Cd2SnSiSb4 (I-4)

Cd2SnSiSb4 was derived from Cd2SnSiAs4 (I-4; itself a constructed crystal) by replacing As by Sb.

Method
Structure relaxed by r2SCAN in our DFT code. Relaxed separately: the hybrid HSE06 (our DFT code), PBEsol (our DFT code) and the machine-learned potential SevenNet-l3i5.

Computing times, on virtual CPUs of a shared AMD EPYC server
Method | k-points | One run
r2SCAN (our DFT code) | 9×9×9 | 3.7 min on 2 CPUs
PBEsol (our DFT code) | 9×9×9 | 3.9 min on 1 CPU
TASK (VASP) | 9×9×9 | not given
HSE06 (our DFT code) | 9×9×9 | 1.8 min on 16 CPUs
SevenNet-l3i5 | n/a | under 1 s on 1 CPU
One run is the wall time to compute the 8-atom cell from scratch, at fixed geometry with those k-points, plus any analysis of its bands, orbitals and charges, which differs between methods.

Spin-orbit coupling is left out of the properties listed below, though the crystal holds Sb.

Structure
The crystal is tetragonal (I-4). Its primitive cell in extended XYZ format, in Å:
8
Lattice="-3.2264 3.2264 6.2654 3.2264 -3.2264 6.2654 3.2264 3.2264 -6.2654" pbc="T T T"
Si 0 3.226 3.133
Sb 1.725 -1.521 7.919
Sb 1.706 1.501 -1.654
Sb 1.501 4.747 1.654
Sb 1.521 1.725 4.612
Cd 0 0 0
Cd 3.226 0 3.133
Sn 0 0 6.265

Cd has 4 Sb at 2.81 to 2.84 Å; Si has 4 Sb at 2.60 Å; Sn has 4 Sb at 2.83 Å.

Properties
Property | r2SCAN | HSE06 | PBEsol | SevenNet-l3i5
Band gap (eV) | 0.24 | 0.52 | 0.00 | n/a
Formation energy (eV/atom) | −0.036 | −0.048 | 0.049 | 0.003
Volume per atom (Å³) | 32.61 | 32.52 | 31.95 | 34.03
Bulk modulus (GPa) | n/a | n/a | n/a | 38
Harmonic-mean electron mass (m_e) | n/a | 0.035 | n/a | n/a
Harmonic-mean hole mass (m_e) | n/a | 0.08 | n/a | n/a
Highest TO phonon at Γ (cm⁻¹) | 322 | n/a | 320 | 282

The r2SCAN gap is so narrow that the bands may be crossed or inverted. r2SCAN+SOC in our DFT code has no result, as its electronic state failed the program's own checks.

Stability
At 0 K, r2SCAN finds no imaginary vibration at the zone centre.